Relaxed structures from a DFT study of these cases:
- a regular Si-Si bond with added H near the interface of nitrided SiO2 on Si(001)
- a regular Si-Si bond near the interface of nitrided SiO2 on Si(001)

They can include metastable forms and reference structures, such as a clean host or a free molecule. Learned potentials proposed many of the starting structures, and made any amorphous part.

A periodic cell (H6N9O79Si169, charge +1), relaxed in r2SCAN:
263
Lattice="12.1738 0 0 0 12.1738 0 0.1774 0.0424 29.7856" pbc="T T T"
O 0.747 5.767 0.13
O 4.863 9.845 0.168
O 7.217 2.589 0.304
Si 10.699 11.716 0.332
Si 1.614 0.286 0.367
Si 4.034 5.379 0.55
Si 8.766 3.044 0.555
O 1.288 3.408 0.641
Si 10.767 7.877 0.595
Si 6.362 10.361 0.609
Si 5.784 1.911 0.665
Si 8.486 6.994 0.729
Si 3.417 9.277 0.722
Si 0.076 6.337 1.556
Si 9.793 1.255 1.732
Si 1.412 2.206 1.746
Si 10.944 9.871 1.81
Si 4.855 3.661 1.9
Si 8.612 4.961 1.882
Si 3.757 7.287 1.873
Si 7.349 8.642 1.905
Si 6.105 0.033 2.001
Si 2.42 10.934 1.967
Si 11.643 1.838 3.099
Si 10.559 5.438 3.088
Si 1.84 6.753 3.122
Si 8.028 0.614 3.216
Si 3.079 2.967 3.249
Si 6.738 4.321 3.194
Si 5.556 7.916 3.242
Si 9.166 9.283 3.246
Si 0.596 10.299 3.246
Si 4.242 11.639 3.299
Si 9.856 7.324 4.444
Si 0.035 0.023 4.529
Si 7.378 2.473 4.531
Si 11.054 3.646 4.52
Si 2.43 4.881 4.483
Si 6.148 6.103 4.598
Si 1.252 8.503 4.586
Si 4.897 9.758 4.568
Si 3.7 1.244 4.687
Si 8.578 11.026 4.659
Si 5.574 1.859 5.947
Si 9.206 3.078 5.888
Si 0.661 4.275 5.91
Si 4.269 5.486 5.879
Si 8.026 6.72 5.867
Si 11.601 7.915 5.918
Si 3.086 9.133 5.927
Si 6.722 10.377 5.939
Si 1.836 0.619 5.952
Si 10.429 11.611 5.959
Si 6.139 0.022 7.305
Si 9.802 1.267 7.284
Si 1.259 2.467 7.291
Si 4.916 3.689 7.274
Si 8.6 4.906 7.26
Si 0.045 6.097 7.277
Si 3.691 7.3 7.275
Si 7.373 8.531 7.253
Si 11.018 9.75 7.284
Si 2.47 10.956 7.286
Si 7.981 0.628 8.635
Si 3.092 3.068 8.642
Si 6.751 4.312 8.619
Si 10.406 5.511 8.647
Si 1.869 6.704 8.647
Si 5.537 7.913 8.615
Si 9.181 9.148 8.634
Si 4.299 11.581 8.64
Si 11.615 1.869 8.654
Si 0.667 10.336 8.656
Si 12.231 0.013 9.975
Si 3.683 1.233 9.989
Si 7.365 2.468 9.96
Si 11.025 3.7 10.006
Si 2.504 4.897 10.022
Si 6.149 6.121 10.017
Si 9.786 7.332 10.016
Si 1.258 8.512 10.032
Si 4.899 9.735 9.983
Si 8.576 10.969 9.993
Si 5.528 1.861 11.297
Si 9.186 3.091 11.324
Si 6.729 10.347 11.325
Si 10.419 11.57 11.331
Si 1.865 0.608 11.359
Si 0.679 4.284 11.377
Si 4.325 5.539 11.399
Si 7.971 6.718 11.393
Si 11.598 7.928 11.402
Si 3.084 9.125 11.386
Si 9.837 1.257 12.624
Si 6.079 12.186 12.627
Si 1.306 2.443 12.713
Si 4.986 3.682 12.685
Si 8.585 4.873 12.744
Si 7.338 8.553 12.736
Si 2.412 10.94 12.737
Si 12.217 6.09 12.752
Si 3.703 7.353 12.818
Si 10.998 9.778 12.753
Si 7.95 0.667 13.856
Si 11.645 1.815 14.045
Si 3.183 3.063 14.016
Si 4.257 11.571 14.022
Si 6.771 4.268 14.121
Si 10.417 5.409 14.121
Si 1.826 6.728 14.142
Si 9.162 9.169 14.086
Si 5.564 7.969 14.18
Si 0.608 10.355 14.192
Si 8.552 11.125 15.297
Si 3.735 1.232 15.377
Si 7.414 2.374 15.364
Si 2.523 4.845 15.374
Si 9.804 7.284 15.369
Si 12.187 0.049 15.533
Si 11.048 3.569 15.496
Si 6.166 6.067 15.515
Si 4.914 9.864 15.514
Si 1.174 8.517 15.588
Si 5.74 1.302 16.607
Si 6.578 11.239 16.561
Si 9.366 2.424 16.681
Si 0.882 3.873 16.719
Si 4.168 5.824 16.736
Si 7.956 6.993 16.723
Si 10.11 12.184 16.689
Si 1.856 0.922 16.752
Si 3.162 8.884 16.808
Si 11.385 8.062 16.888
H 10.794 9.429 16.948
O 7.328 8.558 17.028
O 3.712 7.365 17.053
O 1.387 2.408 17.296
H 5.59 1.764 18.015
O 0.727 4.893 17.981
O 2.329 12.157 18.02
O 9.022 3.221 18.119
O 4.233 5.166 18.233
N 9.922 11.292 18.231
N 2.988 9.492 18.45
O 0.4 10.488 18.374
Si 7.037 9.039 18.541
N 7.102 10.85 18.456
Si 1.937 10.803 18.827
Si 8.422 6.669 19.028
O 5.544 8.783 19.016
H 6.299 11.173 19.006
Si 8.544 11.716 19.142
Si 11.202 7.457 19.243
Si 11.192 10.554 19.212
O 8.186 1.109 19.304
Si 8.386 2.724 19.527
O 7.145 5.83 19.533
O 8.118 8.268 19.458
Si 0.846 5.221 19.558
Si 4.038 8.742 19.616
Si 3.812 5.587 19.748
N 9.957 6.199 19.681
O 0.436 6.791 19.742
O 6.903 3.288 19.898
O 3.724 7.196 19.957
O 2.346 4.98 20.098
N 10.967 9.01 20.055
O 11.888 4.34 20.31
O 1.942 11.026 20.426
O 11.315 11.71 20.366
Si 6.548 4.736 20.559
O 8.758 11.168 20.646
Si 10.374 4.798 20.724
O 4.952 4.929 20.693
N 9.399 3.302 20.811
O 4.05 9.652 20.96
Si 10.111 11.678 21.454
Si 2.907 10.588 21.652
Si 10.754 9 21.802
O 7.351 5.006 21.939
O 9.85 0.906 22.105
Si 9.311 2.404 22.331
O 10.487 5.348 22.261
O 9.438 8.188 22.252
O 3.471 11.957 22.29
O 10.519 10.49 22.432
O 12.063 8.458 22.581
O 2.179 9.701 22.769
O 7.839 2.23 23.021
O 5.84 0.504 23.077
O 10.376 3.019 23.357
Si 7.054 5.645 23.399
O 5.458 5.524 23.474
O 7.441 7.212 23.545
Si 4.301 0.324 23.561
O 0.426 4.441 23.608
Si 10.993 4.496 23.555
Si 0.959 9.097 23.626
Si 8.75 8.161 23.735
Si 6.982 1.222 23.987
O 2.902 5.236 23.998
O 3.852 1.778 24.149
O 8.399 9.648 24.298
O 7.805 4.77 24.534
O 7.926 0.069 24.556
Si 4.374 5.43 24.64
O 1.438 7.904 24.598
O 0.369 10.269 24.554
Si 1.58 4.637 24.716
H 9.673 7.523 24.667
O 4.142 11.394 24.732
O 10.379 5.042 24.938
O 10.294 11.447 25.076
O 6.182 1.952 25.231
Si 8.739 10.994 25.156
Si 4.625 2.459 25.439
O 1.883 3.288 25.543
O 4.666 4.081 25.491
O 4.511 6.791 25.5
Si 8.977 4.632 25.655
Si 11.666 10.914 25.737
O 1.102 5.647 25.86
O 5.353 9.391 25.88
Si 0.898 7.218 25.965
Si 4.348 10.65 26.139
O 9.054 3.13 26.25
O 11.5 7.436 26.221
Si 5.258 7.866 26.46
O 0.361 12.048 26.484
O 2.968 9.999 26.707
O 8.367 10.76 26.706
O 6.737 7.36 26.786
N 3.771 2.042 26.896
O 8.699 5.64 26.863
O 11.257 9.875 26.896
Si 2.287 2.929 27.075
O 1.694 7.773 27.241
O 9.212 8.188 27.241
O 4.848 11.744 27.241
Si 10.809 8.397 27.317
O 10.794 1.474 27.468
Si 8.139 7.008 27.487
Si 9.393 2.256 27.584
O 1.149 2.019 27.731
Si 2.863 8.739 27.735
Si 12.243 0.838 27.759
H 7.263 1.343 27.811
O 4.294 7.961 27.762
N 8.229 1.042 27.853
Si 4.208 0.842 28.046
O 2.337 4.242 28.047
Si 8.441 11.543 28.124
O 9.54 3.305 28.83
O 11.34 8.088 28.797
O 9.863 11.318 28.896
O 2.946 0.41 28.968
O 5.349 1.474 29.006
O 7.293 10.845 29.024
O 7.923 6.803 29.06
H 5.121 5.619 29.175
O 2.557 9.193 29.241
N 0.212 0.101 29.342
Si 2.092 4.697 29.604

A periodic cell (H6N9O79Si169, charge +1), relaxed in r2SCAN:
263
Lattice="12.1738 0 0 0 12.1738 0 0.1774 0.0424 29.7856" pbc="T T T"
O 0.746 5.768 0.13
O 4.864 9.845 0.168
O 7.217 2.591 0.304
Si 10.698 11.716 0.335
Si 1.614 0.287 0.37
Si 8.767 3.045 0.558
O 1.289 3.408 0.641
Si 4.035 5.381 0.551
Si 10.766 7.878 0.596
Si 6.362 10.361 0.611
Si 5.784 1.914 0.668
Si 8.486 6.997 0.733
Si 3.417 9.28 0.723
Si 0.075 6.338 1.557
Si 9.793 1.255 1.734
Si 1.412 2.207 1.748
Si 10.944 9.872 1.811
Si 4.855 3.663 1.903
Si 8.612 4.962 1.884
Si 3.756 7.289 1.872
Si 7.349 8.644 1.91
Si 6.106 0.034 2.001
Si 2.42 10.935 1.969
Si 11.644 1.839 3.1
Si 10.56 5.438 3.089
Si 1.84 6.753 3.122
Si 8.028 0.613 3.217
Si 6.739 4.321 3.196
Si 5.555 7.916 3.243
Si 9.167 9.283 3.248
Si 0.596 10.3 3.247
Si 3.08 2.967 3.251
Si 4.243 11.64 3.299
Si 9.857 7.324 4.446
Si 0.036 0.023 4.53
Si 7.379 2.472 4.532
Si 11.055 3.646 4.521
Si 2.43 4.881 4.484
Si 6.148 6.103 4.599
Si 1.253 8.503 4.586
Si 4.898 9.758 4.569
Si 3.702 1.244 4.688
Si 8.58 11.026 4.661
Si 5.575 1.858 5.948
Si 9.207 3.077 5.889
Si 0.662 4.275 5.91
Si 4.27 5.485 5.88
Si 8.027 6.719 5.867
Si 11.602 7.914 5.919
Si 3.087 9.131 5.927
Si 6.724 10.376 5.939
Si 1.837 0.618 5.952
Si 10.43 11.611 5.961
Si 6.141 0.02 7.305
Si 9.804 1.266 7.285
Si 1.261 2.466 7.29
Si 4.917 3.687 7.274
Si 8.601 4.905 7.261
Si 0.047 6.097 7.277
Si 3.693 7.299 7.275
Si 7.375 8.53 7.254
Si 11.02 9.749 7.285
Si 2.472 10.954 7.285
Si 7.983 0.625 8.636
Si 3.094 3.066 8.642
Si 6.752 4.31 8.619
Si 10.408 5.511 8.646
Si 1.871 6.703 8.646
Si 5.539 7.911 8.615
Si 9.183 9.146 8.634
Si 4.3 11.576 8.638
Si 11.618 1.867 8.654
Si 0.669 10.335 8.656
Si 3.685 1.228 9.985
Si 7.367 2.466 9.96
Si 11.03 3.701 10.004
Si 2.506 4.897 10.021
Si 6.15 6.119 10.017
Si 9.788 7.33 10.017
Si 1.262 8.51 10.031
Si 4.902 9.732 9.983
Si 8.577 10.966 9.994
Si 0.06 12.185 9.976
Si 5.529 1.851 11.294
Si 9.191 3.091 11.32
Si 6.732 10.342 11.327
Si 10.422 11.566 11.33
Si 1.871 0.603 11.358
Si 0.683 4.284 11.377
Si 4.326 5.538 11.399
Si 7.972 6.715 11.392
Si 11.602 7.926 11.4
Si 3.088 9.122 11.387
Si 9.84 1.257 12.618
Si 6.082 12.181 12.629
Si 1.315 2.442 12.709
Si 4.984 3.673 12.675
Si 8.587 4.87 12.742
Si 7.338 8.547 12.737
Si 2.423 10.938 12.739
Si 12.22 6.09 12.752
Si 3.707 7.351 12.823
Si 11.001 9.774 12.752
Si 7.961 0.657 13.852
Si 11.652 1.813 14.034
Si 3.187 3.061 14.017
Si 4.267 11.556 14.03
Si 6.767 4.252 14.106
Si 10.417 5.417 14.12
Si 1.826 6.73 14.146
Si 9.163 9.168 14.083
Si 5.566 7.966 14.188
Si 0.615 10.352 14.186
Si 8.533 11.112 15.292
Si 3.744 1.226 15.374
Si 7.407 2.363 15.359
Si 2.521 4.842 15.376
Si 9.793 7.287 15.375
Si 12.201 0.049 15.522
Si 11.053 3.57 15.482
Si 6.159 6.04 15.498
Si 4.943 9.867 15.534
Si 1.181 8.524 15.594
Si 5.754 1.255 16.598
Si 9.382 2.386 16.634
Si 1.867 0.924 16.748
Si 0.879 3.869 16.717
Si 4.168 5.82 16.734
Si 7.936 6.961 16.716
Si 6.613 11.195 16.655
Si 10.119 12.174 16.657
Si 3.179 8.887 16.808
Si 11.377 8.082 16.884
O 3.704 7.357 17.047
O 7.243 8.475 17.014
H 10.787 9.45 16.961
O 1.389 2.407 17.295
H 5.59 1.769 17.998
O 0.702 4.885 17.982
O 2.349 12.166 18.017
O 9.07 3.119 18.134
O 4.241 5.17 18.238
N 9.972 11.385 18.256
O 0.424 10.507 18.376
N 7.159 10.778 18.36
Si 7.012 9.063 18.515
N 3.005 9.493 18.451
Si 1.968 10.81 18.824
Si 8.423 6.691 19.019
O 5.549 8.696 19.036
Si 8.489 11.534 19.075
Si 11.206 7.482 19.236
Si 11.227 10.592 19.221
H 6.974 1.088 19.316
O 7.953 1.084 19.316
O 8.127 8.283 19.418
Si 8.403 2.808 19.547
O 7.163 5.83 19.546
Si 0.841 5.23 19.552
Si 4.051 8.737 19.621
Si 3.799 5.598 19.744
N 9.958 6.22 19.689
O 0.436 6.802 19.734
O 6.9 3.303 19.895
O 3.682 7.197 19.968
O 2.34 4.97 20.087
N 10.974 9.038 20.051
O 11.887 4.36 20.328
O 1.963 11.037 20.423
O 11.345 11.725 20.397
Si 6.535 4.766 20.572
O 8.759 11.187 20.621
Si 10.384 4.84 20.737
O 4.942 4.94 20.696
N 9.402 3.32 20.827
O 4.053 9.638 20.972
Si 10.107 11.688 21.44
Si 2.921 10.589 21.65
Si 10.749 9.019 21.796
O 7.345 4.996 21.95
O 9.815 0.92 22.072
O 9.438 8.195 22.243
O 10.475 5.357 22.283
O 3.483 11.96 22.291
Si 9.307 2.415 22.354
O 10.487 10.504 22.432
O 12.058 8.482 22.577
O 2.178 9.717 22.772
O 7.837 2.249 23.039
O 5.846 0.525 23.073
O 10.391 3.017 23.36
Si 7.056 5.649 23.41
O 5.461 5.529 23.481
O 7.448 7.213 23.543
Si 4.306 0.33 23.561
O 0.429 4.451 23.611
Si 10.998 4.5 23.569
Si 0.959 9.111 23.623
Si 8.755 8.166 23.73
Si 6.98 1.23 24.001
O 2.905 5.238 23.998
O 3.854 1.783 24.152
O 8.402 9.651 24.298
O 7.811 4.773 24.54
O 7.929 0.074 24.554
Si 4.374 5.435 24.646
O 1.431 7.911 24.591
O 0.367 10.279 24.554
Si 1.584 4.644 24.72
H 9.682 7.527 24.657
O 4.161 11.401 24.734
O 10.382 5.035 24.954
O 10.294 11.456 25.078
O 6.181 1.955 25.244
Si 8.74 10.996 25.157
Si 4.622 2.463 25.446
O 1.882 3.294 25.546
O 4.667 4.085 25.495
O 4.508 6.797 25.502
Si 8.976 4.631 25.669
Si 11.665 10.919 25.74
O 1.109 5.657 25.861
O 5.359 9.394 25.886
Si 0.897 7.228 25.962
Si 4.357 10.656 26.142
O 11.498 7.437 26.219
O 9.048 3.126 26.254
Si 5.258 7.869 26.464
O 0.361 12.05 26.489
O 2.974 10.007 26.704
O 8.365 10.763 26.706
O 6.735 7.354 26.787
N 3.767 2.044 26.899
O 8.697 5.638 26.874
O 11.252 9.876 26.894
Si 2.283 2.933 27.079
O 1.691 7.789 27.235
O 9.209 8.188 27.235
O 4.852 11.751 27.245
Si 10.806 8.398 27.316
O 10.791 1.472 27.469
Si 8.136 7.01 27.491
Si 9.391 2.253 27.59
O 1.144 2.023 27.732
Si 2.862 8.749 27.734
Si 12.241 0.839 27.764
H 7.26 1.342 27.823
O 4.291 7.966 27.763
N 8.226 1.04 27.858
O 2.335 4.246 28.048
Si 4.207 0.846 28.05
Si 8.441 11.541 28.127
O 9.54 3.305 28.832
O 11.335 8.088 28.795
O 9.863 11.318 28.897
O 2.943 0.412 28.968
O 5.347 1.48 29.008
O 7.293 10.84 29.023
O 7.921 6.812 29.064
H 5.118 5.621 29.174
O 2.556 9.2 29.24
N 0.211 0.103 29.345
Si 2.091 4.699 29.606

A periodic cell (H6N9O79Si169, charge +1), relaxed in HSE06:
263
Lattice="12.1738 0 0 0 12.1738 0 0.1774 0.0424 29.7856" pbc="T T T"
O 0.738 5.75 0.16
O 4.878 9.831 0.189
O 7.218 2.587 0.337
Si 10.704 11.726 0.343
Si 1.614 0.292 0.378
Si 8.765 3.043 0.575
Si 4.023 5.373 0.577
Si 10.766 7.878 0.618
Si 6.37 10.36 0.626
Si 5.783 1.911 0.681
O 1.286 3.397 0.667
Si 3.428 9.272 0.732
Si 8.495 6.989 0.752
Si 0.072 6.334 1.577
Si 9.795 1.256 1.75
Si 1.41 2.199 1.771
Si 10.944 9.877 1.82
Si 4.856 3.659 1.92
Si 8.613 4.957 1.906
Si 3.754 7.285 1.892
Si 7.351 8.639 1.92
Si 6.103 0.032 2.016
Si 2.422 10.931 1.969
Si 11.642 1.837 3.118
Si 10.56 5.438 3.104
Si 1.837 6.754 3.138
Si 8.028 0.611 3.227
Si 6.738 4.319 3.211
Si 3.081 2.964 3.266
Si 5.557 7.913 3.254
Si 9.168 9.284 3.255
Si 0.599 10.299 3.253
Si 4.238 11.638 3.308
Si 0.036 0.019 4.539
Si 7.379 2.469 4.541
Si 11.057 3.646 4.533
Si 2.43 4.88 4.494
Si 9.857 7.325 4.451
Si 6.148 6.101 4.61
Si 1.251 8.505 4.596
Si 4.897 9.756 4.575
Si 3.701 1.24 4.7
Si 8.578 11.024 4.669
Si 9.207 3.077 5.895
Si 0.664 4.274 5.92
Si 4.269 5.484 5.887
Si 8.028 6.72 5.872
Si 11.6 7.914 5.925
Si 3.087 9.131 5.934
Si 6.721 10.376 5.944
Si 1.836 0.615 5.961
Si 5.576 1.856 5.955
Si 10.43 11.608 5.966
Si 6.141 0.019 7.31
Si 9.805 1.265 7.287
Si 1.261 2.465 7.296
Si 4.916 3.687 7.278
Si 8.601 4.905 7.264
Si 0.046 6.097 7.281
Si 3.692 7.298 7.279
Si 7.374 8.53 7.256
Si 11.019 9.748 7.289
Si 2.472 10.953 7.291
Si 7.984 0.626 8.635
Si 3.094 3.066 8.645
Si 6.752 4.311 8.62
Si 10.407 5.509 8.648
Si 1.87 6.702 8.648
Si 5.538 7.911 8.616
Si 9.181 9.146 8.634
Si 4.301 11.578 8.642
Si 11.617 1.867 8.656
Si 0.668 10.333 8.658
Si 3.686 1.231 9.988
Si 7.368 2.466 9.957
Si 11.028 3.7 10.004
Si 2.505 4.896 10.021
Si 6.15 6.119 10.016
Si 9.787 7.33 10.014
Si 1.26 8.508 10.03
Si 4.901 9.732 9.981
Si 8.578 10.967 9.991
Si 0.06 12.184 9.973
Si 5.531 1.858 11.293
Si 9.189 3.09 11.319
Si 6.731 10.345 11.32
Si 10.422 11.566 11.325
Si 1.869 0.605 11.354
Si 0.681 4.283 11.374
Si 4.326 5.537 11.395
Si 7.973 6.715 11.388
Si 11.6 7.924 11.396
Si 3.086 9.122 11.381
Si 9.84 1.254 12.611
Si 6.082 12.183 12.62
Si 1.311 2.441 12.704
Si 4.99 3.679 12.678
Si 8.588 4.871 12.738
Si 12.216 6.089 12.746
Si 7.34 8.552 12.727
Si 11.002 9.775 12.744
Si 2.415 10.936 12.729
Si 3.704 7.35 12.812
Si 7.956 0.662 13.843
Si 11.648 1.811 14.029
Si 3.187 3.06 14.006
Si 4.26 11.565 14.011
Si 6.775 4.264 14.111
Si 10.418 5.408 14.116
Si 1.826 6.727 14.133
Si 9.166 9.165 14.073
Si 5.567 7.966 14.169
Si 0.612 10.35 14.181
Si 7.42 2.367 15.348
Si 8.563 11.121 15.279
Si 3.739 1.225 15.362
Si 2.524 4.842 15.36
Si 9.804 7.287 15.363
Si 12.193 0.048 15.513
Si 11.052 3.561 15.478
Si 6.169 6.067 15.5
Si 4.919 9.86 15.501
Si 1.176 8.516 15.58
Si 6.591 11.23 16.541
Si 5.747 1.289 16.582
Si 1.859 0.916 16.736
Si 9.371 2.414 16.663
Si 0.884 3.864 16.702
Si 4.169 5.827 16.715
Si 7.952 6.995 16.715
Si 10.119 12.183 16.668
Si 3.167 8.886 16.799
Si 11.382 8.076 16.876
H 10.796 9.446 16.929
O 3.718 7.368 17.028
O 7.311 8.55 17.021
O 1.39 2.401 17.272
H 5.596 1.75 17.989
O 0.724 4.879 17.962
O 2.326 12.15 18.002
O 9.034 3.211 18.101
O 4.233 5.169 18.21
N 9.935 11.299 18.211
N 2.994 9.492 18.44
O 0.409 10.474 18.372
N 7.114 10.855 18.426
Si 7.037 9.045 18.53
Si 1.943 10.803 18.819
Si 8.424 6.672 19.018
O 5.548 8.82 19.025
H 6.314 11.18 18.975
Si 8.554 11.723 19.115
Si 11.198 7.459 19.229
Si 11.195 10.55 19.197
O 8.194 1.113 19.282
O 8.115 8.267 19.44
Si 8.394 2.726 19.508
Si 0.845 5.222 19.534
O 7.159 5.827 19.532
Si 4.04 8.745 19.611
Si 3.817 5.587 19.724
N 9.959 6.203 19.669
O 0.434 6.79 19.709
O 6.913 3.29 19.878
O 3.744 7.194 19.932
N 10.96 9.009 20.043
O 2.348 4.992 20.07
O 11.89 4.346 20.29
O 11.323 11.706 20.346
O 1.958 11.037 20.414
Si 6.551 4.731 20.548
O 8.766 11.177 20.616
Si 10.38 4.801 20.712
O 4.955 4.922 20.664
N 9.399 3.309 20.796
O 4.032 9.634 20.965
Si 10.114 11.685 21.426
Si 2.901 10.585 21.651
Si 10.742 9.012 21.79
O 7.335 4.995 21.936
O 9.86 0.916 22.067
O 10.501 5.339 22.249
O 9.426 8.208 22.248
Si 9.314 2.405 22.314
O 3.474 11.941 22.3
O 10.509 10.502 22.411
O 12.046 8.475 22.575
O 2.155 9.708 22.763
O 7.85 2.213 23.013
O 5.836 0.507 23.071
O 10.38 3.015 23.34
Si 7.047 5.644 23.393
Si 10.992 4.49 23.549
O 5.451 5.538 23.466
O 7.448 7.205 23.536
Si 4.303 0.313 23.568
O 0.422 4.441 23.63
Si 0.936 9.111 23.624
Si 8.743 8.169 23.732
Si 6.979 1.22 23.979
O 2.899 5.251 24.007
O 3.845 1.759 24.162
O 8.381 9.647 24.309
O 7.791 4.768 24.531
O 7.911 0.064 24.56
Si 4.375 5.434 24.637
O 1.4 7.919 24.6
O 0.354 10.285 24.552
Si 1.581 4.65 24.727
H 9.675 7.538 24.659
O 4.165 11.383 24.74
O 10.357 5.036 24.922
O 10.275 11.436 25.082
O 6.178 1.954 25.216
Si 8.721 10.992 25.166
Si 4.623 2.458 25.436
O 4.667 4.077 25.471
O 4.531 6.786 25.504
O 1.896 3.308 25.557
Si 8.962 4.633 25.652
Si 11.648 10.91 25.742
O 1.111 5.663 25.868
O 5.352 9.388 25.908
Si 0.883 7.23 25.973
O 11.487 7.416 26.248
Si 4.354 10.653 26.155
O 9.05 3.142 26.268
Si 5.254 7.862 26.478
O 0.329 12.042 26.5
O 2.975 10.008 26.722
O 8.357 10.775 26.72
O 6.725 7.363 26.835
N 3.781 2.057 26.904
O 8.682 5.646 26.852
O 11.248 9.857 26.889
Si 2.291 2.934 27.085
O 1.675 7.804 27.239
O 9.203 8.183 27.253
Si 10.799 8.389 27.332
O 4.838 11.757 27.252
O 10.798 1.502 27.488
Si 8.136 7.003 27.506
Si 9.394 2.27 27.601
O 1.156 2.007 27.716
Si 2.857 8.746 27.741
Si 12.237 0.844 27.768
H 7.27 1.351 27.824
O 4.272 7.946 27.763
N 8.234 1.052 27.869
Si 4.209 0.857 28.058
O 2.329 4.231 28.077
Si 8.446 11.554 28.139
O 11.319 8.095 28.817
O 9.531 3.311 28.852
O 9.87 11.337 28.905
O 2.949 0.437 28.987
O 5.348 1.483 29.021
O 7.952 6.783 29.079
O 7.31 10.856 29.052
H 5.104 5.62 29.201
O 2.57 9.191 29.251
N 0.213 0.116 29.354
Si 2.082 4.686 29.631
